Relaxed crystal structures

HgIn2GeAs4 (I-42m), relaxed in r2SCAN+rVV10:
{"group": "I-42m", "cell": {"a": 6.023, "c": 11.717}, "sites": [["Hg", "2a", 0, 0, 0], ["In", "4d", 0, 0.5, 0.25], ["Ge", "2b", 0, 0, 0.5], ["As", "8i", 0.2349, 0.2349, 0.3809]]}

CdGa2GeAs4 (I-42m), relaxed in r2SCAN+rVV10:
{"group": "I-42m", "cell": {"a": 5.786, "c": 11.314}, "sites": [["Cd", "2a", 0, 0, 0], ["Ga", "4d", 0, 0.5, 0.25], ["Ge", "2b", 0, 0, 0.5], ["As", "8i", 0.237, 0.237, 0.3708]]}

ZnIn2GeAs4 (I-42m), relaxed in r2SCAN+rVV10:
{"group": "I-42m", "cell": {"a": 5.859, "c": 11.712}, "sites": [["Zn", "2a", 0, 0, 0], ["In", "4d", 0, 0.5, 0.25], ["Ge", "2b", 0, 0, 0.5], ["As", "8i", 0.2476, 0.2476, 0.3859]]}
